Relaxed structures from a DFT study of the reaction Sn (adatom) + Si (top layer) → Sn (top layer) + Si (adatom) (incorporation of an adatom) on clean Si(001)-2×1

They can include metastable forms and reference structures, such as a clean host or a free molecule. Learned potentials proposed many of the starting structures, and made any amorphous part.

A slab (H32Si112Sn), relaxed in r2SCAN+rVV10 with the first 64 atoms held:
145
Lattice="15.3748 0 0 0 15.3748 0 0 0 25" pbc="T T F"
H 1.922 0.789 6
H 5.766 0.789 6
H 9.609 0.789 6
H 13.453 0.789 6
H 1.922 3.055 6
H 5.766 3.055 6
H 9.609 3.055 6
H 13.453 3.055 6
H 1.922 4.633 6
H 5.766 4.633 6
H 9.609 4.633 6
H 13.453 4.633 6
H 1.922 6.899 6
H 5.766 6.899 6
H 9.609 6.899 6
H 13.453 6.899 6
H 1.922 8.476 6
H 5.766 8.476 6
H 9.609 8.476 6
H 13.453 8.476 6
H 1.922 10.742 6
H 5.766 10.742 6
H 9.609 10.742 6
H 13.453 10.742 6
H 1.922 12.32 6
H 5.766 12.32 6
H 9.609 12.32 6
H 13.453 12.32 6
H 1.922 14.586 6
H 5.766 14.586 6
H 9.609 14.586 6
H 13.453 14.586 6
Si 1.922 1.922 6.968
Si 5.766 1.922 6.968
Si 9.609 1.922 6.968
Si 13.453 1.922 6.968
Si 1.922 5.766 6.968
Si 5.766 5.766 6.968
Si 9.609 5.766 6.968
Si 13.453 5.766 6.968
Si 1.922 9.609 6.968
Si 5.766 9.609 6.968
Si 9.609 9.609 6.968
Si 13.453 9.609 6.968
Si 1.922 13.453 6.968
Si 5.766 13.453 6.968
Si 9.609 13.453 6.968
Si 13.453 13.453 6.968
Si 0 1.922 8.327
Si 3.844 1.922 8.327
Si 7.687 1.922 8.327
Si 11.531 1.922 8.327
Si 0 5.766 8.327
Si 3.844 5.766 8.327
Si 7.687 5.766 8.327
Si 11.531 5.766 8.327
Si 0 9.609 8.327
Si 3.844 9.609 8.327
Si 7.687 9.609 8.327
Si 11.531 9.609 8.327
Si 0 13.453 8.327
Si 3.844 13.453 8.327
Si 7.687 13.453 8.327
Si 11.531 13.453 8.327
Si 3.908 0 9.682
Si 7.682 0.002 9.698
Si 11.587 0.002 9.691
Si 15.349 0.004 9.695
Si 3.857 3.841 9.68
Si 7.621 3.842 9.684
Si 11.542 3.844 9.686
Si 15.319 3.836 9.669
Si 3.903 7.69 9.677
Si 7.661 7.691 9.681
Si 11.586 7.688 9.677
Si 15.369 7.694 9.671
Si 3.863 11.531 9.684
Si 7.636 11.525 9.693
Si 11.548 11.526 9.689
Si 15.312 11.532 9.681
Si 1.952 0.003 10.94
Si 1.89 3.838 10.935
Si 1.952 7.688 10.939
Si 9.628 7.68 10.937
Si 1.893 11.534 10.938
Si 9.647 0.014 10.978
Si 9.573 3.813 10.953
Si 9.591 11.514 10.969
Si 5.794 0.002 11.142
Si 5.728 3.833 11.135
Si 13.439 3.819 11.113
Si 5.783 7.688 11.136
Si 13.491 7.708 11.105
Si 5.739 11.535 11.142
Si 13.427 11.543 11.14
Si 13.468 0.019 11.16
Si 9.524 5.757 12.238
Si 1.919 1.923 12.272
Si 9.635 1.927 12.331
Si 1.91 5.761 12.257
Si 1.925 9.611 12.264
Si 9.624 9.571 12.301
Si 9.616 13.444 12.282
Si 1.924 13.455 12.266
Si 5.724 5.762 12.526
Si 13.491 5.768 12.45
Si 5.753 9.611 12.545
Si 13.476 9.615 12.537
Si 5.769 1.918 12.555
Si 13.422 1.941 12.587
Si 5.771 13.454 12.554
Si 13.452 13.461 12.555
Si 11.434 5.758 13.581
Si 3.736 1.819 13.806
Si 0.096 2.039 13.801
Si 7.788 2.04 13.82
Si 7.73 5.612 13.787
Si 0.086 5.661 13.783
Si 3.713 5.866 13.794
Si 3.73 9.501 13.807
Si 11.473 9.535 13.821
Si 0.114 9.727 13.8
Si 7.775 9.721 13.812
Si 0.109 13.355 13.8
Si 7.803 13.361 13.804
Si 3.74 13.561 13.802
Si 11.433 13.584 13.821
Si 11.404 1.943 13.885
Si 0.989 0.013 14.537
Si 8.675 0.023 14.542
Si 2.831 3.84 14.541
Si 8.547 7.646 14.493
Si 0.971 7.686 14.528
Si 2.849 11.535 14.537
Si 10.551 11.557 14.559
Si 10.67 3.934 14.985
Si 10.833 7.593 15.032
Si 10.89 0.038 15.237
Si 3.213 0.002 15.259
Si 0.596 3.857 15.259
Si 8.276 3.858 15.293
Si 3.196 7.68 15.255
Si 0.625 11.541 15.263
Si 8.324 11.538 15.252
Sn 12.261 5.643 16.244

A slab (H32Si112Sn), relaxed in r2SCAN+rVV10 with the first 64 atoms held:
145
Lattice="15.3748 0 0 0 15.3748 0 0 0 25" pbc="T T F"
H 1.922 0.789 6
H 5.766 0.789 6
H 9.609 0.789 6
H 13.453 0.789 6
H 1.922 3.055 6
H 5.766 3.055 6
H 9.609 3.055 6
H 13.453 3.055 6
H 1.922 4.633 6
H 5.766 4.633 6
H 9.609 4.633 6
H 13.453 4.633 6
H 1.922 6.899 6
H 5.766 6.899 6
H 9.609 6.899 6
H 13.453 6.899 6
H 1.922 8.476 6
H 5.766 8.476 6
H 9.609 8.476 6
H 13.453 8.476 6
H 1.922 10.742 6
H 5.766 10.742 6
H 9.609 10.742 6
H 13.453 10.742 6
H 1.922 12.32 6
H 5.766 12.32 6
H 9.609 12.32 6
H 13.453 12.32 6
H 1.922 14.586 6
H 5.766 14.586 6
H 9.609 14.586 6
H 13.453 14.586 6
Si 1.922 1.922 6.968
Si 5.766 1.922 6.968
Si 9.609 1.922 6.968
Si 13.453 1.922 6.968
Si 1.922 5.766 6.968
Si 5.766 5.766 6.968
Si 9.609 5.766 6.968
Si 13.453 5.766 6.968
Si 1.922 9.609 6.968
Si 5.766 9.609 6.968
Si 9.609 9.609 6.968
Si 13.453 9.609 6.968
Si 1.922 13.453 6.968
Si 5.766 13.453 6.968
Si 9.609 13.453 6.968
Si 13.453 13.453 6.968
Si 0 1.922 8.327
Si 3.844 1.922 8.327
Si 7.687 1.922 8.327
Si 11.531 1.922 8.327
Si 0 5.766 8.327
Si 3.844 5.766 8.327
Si 7.687 5.766 8.327
Si 11.531 5.766 8.327
Si 0 9.609 8.327
Si 3.844 9.609 8.327
Si 7.687 9.609 8.327
Si 11.531 9.609 8.327
Si 0 13.453 8.327
Si 3.844 13.453 8.327
Si 7.687 13.453 8.327
Si 11.531 13.453 8.327
Si 3.906 0.001 9.682
Si 15.356 0 9.682
Si 3.87 3.847 9.696
Si 7.631 3.845 9.692
Si 11.536 3.846 9.697
Si 15.311 3.844 9.681
Si 3.9 7.68 9.669
Si 7.676 7.688 9.687
Si 11.597 7.686 9.684
Si 15.362 7.685 9.68
Si 3.85 11.538 9.672
Si 7.632 11.532 9.678
Si 11.557 11.535 9.68
Si 15.316 11.533 9.677
Si 7.67 15.37 9.69
Si 11.582 15.369 9.692
Si 1.95 0.003 10.938
Si 1.891 3.847 10.94
Si 1.955 7.683 10.935
Si 1.892 11.531 10.94
Si 9.59 11.522 10.936
Si 9.572 3.857 10.978
Si 9.646 7.656 10.953
Si 9.628 15.357 10.97
Si 5.791 0.013 11.143
Si 13.479 0.004 11.139
Si 13.425 3.847 11.139
Si 5.78 7.662 11.115
Si 13.491 7.678 11.133
Si 13.435 11.533 11.134
Si 5.728 11.553 11.107
Si 5.751 3.862 11.162
Si 9.693 9.6 12.237
Si 1.918 1.923 12.265
Si 9.602 1.912 12.282
Si 1.925 5.767 12.272
Si 9.583 5.77 12.332
Si 1.935 9.605 12.258
Si 9.594 13.413 12.301
Si 1.917 13.455 12.263
Si 13.448 1.924 12.548
Si 5.729 9.612 12.451
Si 13.494 9.607 12.523
Si 5.741 13.459 12.54
Si 13.466 13.455 12.543
Si 5.766 1.931 12.56
Si 5.797 5.784 12.591
Si 13.451 5.764 12.551
Si 7.786 9.602 13.582
Si 3.73 1.826 13.801
Si 11.42 1.831 13.8
Si 0.1 2.03 13.8
Si 7.788 2.051 13.825
Si 0.106 5.662 13.804
Si 3.746 5.881 13.804
Si 11.435 5.887 13.818
Si 3.759 9.507 13.785
Si 11.489 9.458 13.784
Si 0.129 9.708 13.793
Si 0.111 13.344 13.805
Si 7.746 13.377 13.824
Si 3.726 13.574 13.802
Si 11.445 13.565 13.81
Si 7.817 5.786 13.888
Si 0.985 0.004 14.539
Si 2.844 3.857 14.537
Si 10.554 3.869 14.54
Si 1.009 7.683 14.542
Si 2.87 11.532 14.527
Si 10.672 11.491 14.494
Si 8.673 0.024 14.56
Si 8.55 7.777 14.987
Si 8.385 11.435 15.035
Si 10.902 0.008 15.248
Si 8.34 3.881 15.236
Si 3.21 0.012 15.264
Si 0.619 3.845 15.259
Si 3.246 7.702 15.258
Si 10.945 7.704 15.29
Si 0.646 11.522 15.254
Sn 6.955 9.482 16.243

A slab (H32Si112Sn), relaxed in r2SCAN+rVV10 with the first 64 atoms held:
145
Lattice="15.3748 0 0 0 15.3748 0 0 0 25" pbc="T T F"
H 1.922 0.789 6
H 5.766 0.789 6
H 9.609 0.789 6
H 13.453 0.789 6
H 1.922 3.055 6
H 5.766 3.055 6
H 9.609 3.055 6
H 13.453 3.055 6
H 1.922 4.633 6
H 5.766 4.633 6
H 9.609 4.633 6
H 13.453 4.633 6
H 1.922 6.899 6
H 5.766 6.899 6
H 9.609 6.899 6
H 13.453 6.899 6
H 1.922 8.476 6
H 5.766 8.476 6
H 9.609 8.476 6
H 13.453 8.476 6
H 1.922 10.742 6
H 5.766 10.742 6
H 9.609 10.742 6
H 13.453 10.742 6
H 1.922 12.32 6
H 5.766 12.32 6
H 9.609 12.32 6
H 13.453 12.32 6
H 1.922 14.586 6
H 5.766 14.586 6
H 9.609 14.586 6
H 13.453 14.586 6
Si 1.922 1.922 6.968
Si 5.766 1.922 6.968
Si 9.609 1.922 6.968
Si 13.453 1.922 6.968
Si 1.922 5.766 6.968
Si 5.766 5.766 6.968
Si 9.609 5.766 6.968
Si 13.453 5.766 6.968
Si 1.922 9.609 6.968
Si 5.766 9.609 6.968
Si 9.609 9.609 6.968
Si 13.453 9.609 6.968
Si 1.922 13.453 6.968
Si 5.766 13.453 6.968
Si 9.609 13.453 6.968
Si 13.453 13.453 6.968
Si 0 1.922 8.327
Si 3.844 1.922 8.327
Si 7.687 1.922 8.327
Si 11.531 1.922 8.327
Si 0 5.766 8.327
Si 3.844 5.766 8.327
Si 7.687 5.766 8.327
Si 11.531 5.766 8.327
Si 0 9.609 8.327
Si 3.844 9.609 8.327
Si 7.687 9.609 8.327
Si 11.531 9.609 8.327
Si 0 13.453 8.327
Si 3.844 13.453 8.327
Si 7.687 13.453 8.327
Si 11.531 13.453 8.327
Si 11.596 0 9.682
Si 3.861 3.848 9.689
Si 7.625 3.843 9.68
Si 11.551 3.843 9.684
Si 15.324 3.849 9.693
Si 3.898 7.687 9.677
Si 7.681 7.681 9.671
Si 11.591 7.685 9.677
Si 15.348 7.684 9.681
Si 3.854 11.531 9.686
Si 7.631 11.538 9.669
Si 11.545 11.534 9.68
Si 15.309 11.533 9.684
Si 3.899 15.373 9.691
Si 7.662 15.371 9.695
Si 15.369 15.373 9.698
Si 9.58 3.84 10.937
Si 1.94 7.695 10.938
Si 9.64 7.687 10.939
Si 9.577 11.535 10.935
Si 9.64 15.372 10.94
Si 1.904 3.861 10.97
Si 1.885 11.562 10.953
Si 1.959 15.361 10.977
Si 5.739 3.832 11.14
Si 13.427 3.839 11.142
Si 5.803 7.667 11.104
Si 13.47 7.685 11.136
Si 13.415 11.541 11.135
Si 5.751 11.556 11.113
Si 13.481 15.373 11.143
Si 5.78 15.356 11.159
Si 1.837 9.618 12.239
Si 1.93 1.93 12.282
Si 9.611 1.92 12.266
Si 1.936 5.804 12.301
Si 9.612 5.763 12.262
Si 9.596 9.613 12.258
Si 1.949 13.448 12.332
Si 9.606 13.45 12.272
Si 5.802 9.607 12.449
Si 5.789 5.761 12.535
Si 13.44 5.762 12.547
Si 13.412 9.612 12.526
Si 5.765 1.912 12.554
Si 13.459 1.92 12.554
Si 5.734 13.434 12.587
Si 13.456 13.456 12.555
Si 3.746 9.618 13.581
Si 3.747 1.791 13.821
Si 11.427 1.815 13.804
Si 0.116 2.013 13.804
Si 7.796 2.018 13.799
Si 7.802 5.646 13.798
Si 0.089 5.653 13.812
Si 3.787 5.844 13.82
Si 11.416 5.872 13.806
Si 11.4 9.51 13.794
Si 7.771 9.713 13.784
Si 0.042 9.761 13.788
Si 0.1 13.333 13.82
Si 7.783 13.336 13.801
Si 11.423 13.556 13.806
Si 3.717 13.433 13.885
Si 10.531 3.84 14.536
Si 0.859 7.728 14.498
Si 8.658 7.687 14.526
Si 10.519 11.535 14.542
Si 0.987 15.35 14.54
Si 8.678 15.362 14.536
Si 2.872 3.82 14.56
Si 3.148 7.785 15.033
Si 2.983 11.443 14.986
Si 0.645 3.836 15.248
Si 3.202 15.338 15.239
Si 8.306 3.833 15.264
Si 10.881 7.695 15.253
Si 0.589 11.516 15.293
Si 8.282 11.517 15.258
Si 10.902 15.373 15.259
Sn 4.578 9.737 16.243

A slab (H32Si112Sn), relaxed in r2SCAN+rVV10 with the first 64 atoms held:
145
Lattice="15.3748 0 0 0 15.3748 0 0 0 25" pbc="T T F"
H 1.922 0.789 6
H 5.766 0.789 6
H 9.609 0.789 6
H 13.453 0.789 6
H 1.922 3.055 6
H 5.766 3.055 6
H 9.609 3.055 6
H 13.453 3.055 6
H 1.922 4.633 6
H 5.766 4.633 6
H 9.609 4.633 6
H 13.453 4.633 6
H 1.922 6.899 6
H 5.766 6.899 6
H 9.609 6.899 6
H 13.453 6.899 6
H 1.922 8.476 6
H 5.766 8.476 6
H 9.609 8.476 6
H 13.453 8.476 6
H 1.922 10.742 6
H 5.766 10.742 6
H 9.609 10.742 6
H 13.453 10.742 6
H 1.922 12.32 6
H 5.766 12.32 6
H 9.609 12.32 6
H 13.453 12.32 6
H 1.922 14.586 6
H 5.766 14.586 6
H 9.609 14.586 6
H 13.453 14.586 6
Si 1.922 1.922 6.968
Si 5.766 1.922 6.968
Si 9.609 1.922 6.968
Si 13.453 1.922 6.968
Si 1.922 5.766 6.968
Si 5.766 5.766 6.968
Si 9.609 5.766 6.968
Si 13.453 5.766 6.968
Si 1.922 9.609 6.968
Si 5.766 9.609 6.968
Si 9.609 9.609 6.968
Si 13.453 9.609 6.968
Si 1.922 13.453 6.968
Si 5.766 13.453 6.968
Si 9.609 13.453 6.968
Si 13.453 13.453 6.968
Si 0 1.922 8.327
Si 3.844 1.922 8.327
Si 7.687 1.922 8.327
Si 11.531 1.922 8.327
Si 0 5.766 8.327
Si 3.844 5.766 8.327
Si 7.687 5.766 8.327
Si 11.531 5.766 8.327
Si 0 9.609 8.327
Si 3.844 9.609 8.327
Si 7.687 9.609 8.327
Si 11.531 9.609 8.327
Si 0 13.453 8.327
Si 3.844 13.453 8.327
Si 7.687 13.453 8.327
Si 11.531 13.453 8.327
Si 7.675 -0.001 9.69
Si 15.358 0 9.687
Si 3.858 3.841 9.684
Si 7.633 3.85 9.695
Si 15.305 3.847 9.686
Si 11.541 3.852 9.697
Si 3.9 7.681 9.673
Si 7.664 7.677 9.676
Si 11.599 7.681 9.674
Si 15.361 7.682 9.678
Si 3.857 11.535 9.682
Si 7.625 11.538 9.677
Si 11.553 11.538 9.68
Si 15.313 11.535 9.678
Si 3.916 15.37 9.689
Si 11.585 15.372 9.692
Si 1.888 3.839 10.939
Si 1.951 7.686 10.938
Si 9.637 7.677 10.914
Si 1.89 11.531 10.94
Si 9.581 11.578 10.925
Si 1.957 15.372 10.941
Si 9.581 3.873 10.983
Si 9.631 15.371 10.965
Si 13.479 0 11.145
Si 5.736 3.824 11.14
Si 5.783 7.667 11.122
Si 13.488 7.68 11.127
Si 5.735 11.537 11.13
Si 13.433 11.544 11.135
Si 13.417 3.854 11.156
Si 5.807 15.354 11.157
Si 9.626 9.623 12.156
Si 1.925 1.919 12.27
Si 9.618 1.931 12.27
Si 1.919 5.763 12.26
Si 9.631 5.815 12.335
Si 1.919 9.607 12.266
Si 1.93 13.452 12.27
Si 9.634 13.456 12.323
Si 5.745 5.746 12.539
Si 5.734 9.598 12.495
Si 13.469 9.603 12.504
Si 5.772 1.905 12.558
Si 13.458 1.926 12.55
Si 13.45 5.783 12.573
Si 5.792 13.427 12.586
Si 13.45 13.46 12.565
Si 7.793 9.646 13.638
Si 11.407 9.603 13.645
Si 3.741 1.806 13.809
Si 11.43 1.837 13.799
Si 0.11 2.024 13.805
Si 7.812 1.971 13.798
Si 7.747 5.593 13.83
Si 0.113 5.658 13.804
Si 3.726 5.866 13.8
Si 3.737 9.498 13.795
Si 0.098 9.716 13.796
Si 0.11 13.342 13.803
Si 11.426 13.537 13.83
Si 3.745 13.553 13.808
Si 11.453 5.917 13.906
Si 7.824 13.301 13.884
Si 8.609 7.634 14.435
Si 2.848 3.834 14.537
Si 0.993 7.692 14.53
Si 2.853 11.526 14.536
Si 0.995 15.368 14.54
Si 10.556 3.866 14.565
Si 8.729 15.334 14.574
Si 10.913 11.503 14.898
Si 8.494 11.364 15.085
Si 10.82 7.87 15.168
Si 10.946 0.014 15.251
Si 0.626 3.84 15.263
Si 8.327 3.79 15.251
Si 3.217 7.686 15.258
Si 0.628 11.525 15.26
Si 3.219 15.368 15.266
Sn 10.079 10.248 17.075

A slab (H32Si112Sn), relaxed in r2SCAN+rVV10 with the first 64 atoms held:
145
Lattice="15.3748 0 0 0 15.3748 0 0 0 25" pbc="T T F"
H 1.922 0.789 6
H 5.766 0.789 6
H 9.609 0.789 6
H 13.453 0.789 6
H 1.922 3.055 6
H 5.766 3.055 6
H 9.609 3.055 6
H 13.453 3.055 6
H 1.922 4.633 6
H 5.766 4.633 6
H 9.609 4.633 6
H 13.453 4.633 6
H 1.922 6.899 6
H 5.766 6.899 6
H 9.609 6.899 6
H 13.453 6.899 6
H 1.922 8.476 6
H 5.766 8.476 6
H 9.609 8.476 6
H 13.453 8.476 6
H 1.922 10.742 6
H 5.766 10.742 6
H 9.609 10.742 6
H 13.453 10.742 6
H 1.922 12.32 6
H 5.766 12.32 6
H 9.609 12.32 6
H 13.453 12.32 6
H 1.922 14.586 6
H 5.766 14.586 6
H 9.609 14.586 6
H 13.453 14.586 6
Si 1.922 1.922 6.968
Si 5.766 1.922 6.968
Si 9.609 1.922 6.968
Si 13.453 1.922 6.968
Si 1.922 5.766 6.968
Si 5.766 5.766 6.968
Si 9.609 5.766 6.968
Si 13.453 5.766 6.968
Si 1.922 9.609 6.968
Si 5.766 9.609 6.968
Si 9.609 9.609 6.968
Si 13.453 9.609 6.968
Si 1.922 13.453 6.968
Si 5.766 13.453 6.968
Si 9.609 13.453 6.968
Si 13.453 13.453 6.968
Si 0 1.922 8.327
Si 3.844 1.922 8.327
Si 7.687 1.922 8.327
Si 11.531 1.922 8.327
Si 0 5.766 8.327
Si 3.844 5.766 8.327
Si 7.687 5.766 8.327
Si 11.531 5.766 8.327
Si 0 9.609 8.327
Si 3.844 9.609 8.327
Si 7.687 9.609 8.327
Si 11.531 9.609 8.327
Si 0 13.453 8.327
Si 3.844 13.453 8.327
Si 7.687 13.453 8.327
Si 11.531 13.453 8.327
Si 3.914 0.003 9.686
Si 7.678 0.008 9.697
Si 11.585 0.005 9.695
Si 3.858 3.838 9.678
Si 7.62 3.838 9.674
Si 11.554 3.833 9.676
Si 15.319 3.838 9.674
Si 3.906 7.691 9.679
Si 7.666 7.694 9.681
Si 11.594 7.694 9.677
Si 15.362 7.692 9.683
Si 3.861 11.531 9.688
Si 7.632 11.528 9.691
Si 11.544 11.531 9.689
Si 15.303 11.526 9.689
Si 15.36 15.372 9.684
Si 1.893 3.843 10.938
Si 9.582 3.835 10.915
Si 1.954 7.688 10.941
Si 9.638 7.733 10.926
Si 1.887 11.529 10.941
Si 1.955 15.371 10.939
Si 9.637 0.031 10.982
Si 9.586 11.529 10.962
Si 5.731 3.836 11.128
Si 13.435 3.824 11.122
Si 5.786 7.7 11.136
Si 13.483 7.693 11.13
Si 5.739 11.531 11.146
Si 13.482 15.356 11.14
Si 5.801 0.01 11.156
Si 13.411 11.511 11.157
Si 9.591 5.779 12.16
Si 1.925 1.92 12.261
Si 9.587 1.971 12.335
Si 1.924 5.764 12.266
Si 1.914 9.608 12.271
Si 9.582 9.615 12.319
Si 1.918 13.45 12.269
Si 9.599 13.463 12.269
Si 13.471 1.903 12.539
Si 5.751 5.759 12.507
Si 13.485 5.754 12.496
Si 5.768 1.938 12.573
Si 5.77 9.616 12.565
Si 13.426 9.584 12.585
Si 13.446 13.436 12.558
Si 5.761 13.456 12.552
Si 11.427 5.804 13.642
Si 7.813 5.754 13.65
Si 3.731 1.817 13.805
Si 11.47 1.751 13.83
Si 0.116 2.021 13.8
Si 0.107 5.652 13.796
Si 3.745 5.873 13.796
Si 3.734 9.501 13.802
Si 0.098 9.707 13.808
Si 7.795 9.694 13.831
Si 0.102 13.336 13.808
Si 7.788 13.364 13.802
Si 11.405 13.505 13.797
Si 3.733 13.557 13.805
Si 7.766 2.068 13.904
Si 11.393 9.463 13.88
Si 10.609 3.793 14.444
Si 2.849 3.849 14.532
Si 0.99 7.68 14.536
Si 2.849 11.526 14.54
Si 0.993 15.364 14.538
Si 8.665 0.018 14.564
Si 10.487 11.494 14.574
Si 8.309 7.658 14.899
Si 10.731 7.527 15.085
Si 8.395 4.018 15.175
Si 0.625 3.84 15.259
Si 3.215 7.683 15.259
Si 0.624 11.523 15.266
Si 8.269 11.543 15.259
Si 10.894 15.322 15.255
Si 3.215 15.373 15.263
Sn 9.155 6.412 17.073

A slab (H32Si112Sn), relaxed in r2SCAN+rVV10 with the first 64 atoms held:
145
Lattice="15.3748 0 0 0 15.3748 0 0 0 25" pbc="T T F"
H 1.922 0.789 6
H 5.766 0.789 6
H 9.609 0.789 6
H 13.453 0.789 6
H 1.922 3.055 6
H 5.766 3.055 6
H 9.609 3.055 6
H 13.453 3.055 6
H 1.922 4.633 6
H 5.766 4.633 6
H 9.609 4.633 6
H 13.453 4.633 6
H 1.922 6.899 6
H 5.766 6.899 6
H 9.609 6.899 6
H 13.453 6.899 6
H 1.922 8.476 6
H 5.766 8.476 6
H 9.609 8.476 6
H 13.453 8.476 6
H 1.922 10.742 6
H 5.766 10.742 6
H 9.609 10.742 6
H 13.453 10.742 6
H 1.922 12.32 6
H 5.766 12.32 6
H 9.609 12.32 6
H 13.453 12.32 6
H 1.922 14.586 6
H 5.766 14.586 6
H 9.609 14.586 6
H 13.453 14.586 6
Si 1.922 1.922 6.968
Si 5.766 1.922 6.968
Si 9.609 1.922 6.968
Si 13.453 1.922 6.968
Si 1.922 5.766 6.968
Si 5.766 5.766 6.968
Si 9.609 5.766 6.968
Si 13.453 5.766 6.968
Si 1.922 9.609 6.968
Si 5.766 9.609 6.968
Si 9.609 9.609 6.968
Si 13.453 9.609 6.968
Si 1.922 13.453 6.968
Si 5.766 13.453 6.968
Si 9.609 13.453 6.968
Si 13.453 13.453 6.968
Si 0 1.922 8.327
Si 3.844 1.922 8.327
Si 7.687 1.922 8.327
Si 11.531 1.922 8.327
Si 0 5.766 8.327
Si 3.844 5.766 8.327
Si 7.687 5.766 8.327
Si 11.531 5.766 8.327
Si 0 9.609 8.327
Si 3.844 9.609 8.327
Si 7.687 9.609 8.327
Si 11.531 9.609 8.327
Si 0 13.453 8.327
Si 3.844 13.453 8.327
Si 7.687 13.453 8.327
Si 11.531 13.453 8.327
Si 3.899 -0.001 9.686
Si 7.672 0 9.685
Si 11.592 0.003 9.678
Si 15.367 -0.001 9.69
Si 3.857 3.844 9.684
Si 7.622 3.844 9.681
Si 11.55 3.844 9.689
Si 15.313 3.844 9.685
Si 3.899 7.688 9.686
Si 7.671 7.687 9.685
Si 11.592 7.684 9.678
Si 15.367 7.689 9.69
Si 3.864 11.531 9.679
Si 7.623 11.531 9.682
Si 11.55 11.531 9.682
Si 15.307 11.531 9.679
Si 9.641 0 10.943
Si 1.893 3.843 10.945
Si 9.576 3.845 10.94
Si 9.64 7.689 10.943
Si 1.894 11.53 10.926
Si 9.581 11.532 10.934
Si 1.956 7.705 10.97
Si 1.956 15.356 10.97
Si 5.789 0.005 11.136
Si 13.48 0.013 11.127
Si 5.734 3.843 11.139
Si 13.428 3.844 11.148
Si 5.789 7.682 11.136
Si 13.479 7.674 11.126
Si 5.735 11.531 11.142
Si 13.423 11.531 11.14
Si 1.924 1.92 12.274
Si 9.607 1.923 12.27
Si 1.924 5.766 12.273
Si 9.606 5.767 12.269
Si 1.917 9.645 12.283
Si 9.615 9.616 12.266
Si 1.917 13.415 12.283
Si 9.615 13.446 12.267
Si 5.763 1.923 12.547
Si 5.763 5.764 12.547
Si 5.745 9.605 12.544
Si 13.449 9.588 12.523
Si 5.746 13.457 12.544
Si 13.45 13.474 12.524
Si 13.461 1.921 12.557
Si 13.46 5.766 12.557
Si 3.741 1.816 13.806
Si 11.426 1.819 13.804
Si 0.116 2.024 13.814
Si 7.787 2.031 13.803
Si 0.117 5.662 13.813
Si 7.787 5.654 13.804
Si 3.74 5.873 13.806
Si 11.425 5.87 13.802
Si 11.44 9.49 13.791
Si 3.707 9.568 13.814
Si 0.084 9.712 13.78
Si 7.785 9.711 13.782
Si 0.084 13.348 13.781
Si 7.785 13.351 13.784
Si 3.708 13.493 13.813
Si 11.44 13.573 13.791
Si 8.674 0.003 14.529
Si 10.529 3.844 14.534
Si 1.002 7.7 14.533
Si 8.673 7.682 14.527
Si 10.583 11.532 14.499
Si 1.001 15.361 14.533
Si 2.861 3.844 14.55
Si 2.687 11.53 15.028
Si 3.223 7.711 15.228
Si 8.343 11.53 15.231
Si 3.222 15.351 15.225
Si 10.897 0.001 15.256
Si 0.637 3.844 15.266
Si 8.304 3.842 15.266
Si 10.896 7.687 15.256
Si 0.351 11.529 15.303
Sn 5.093 11.537 15.584
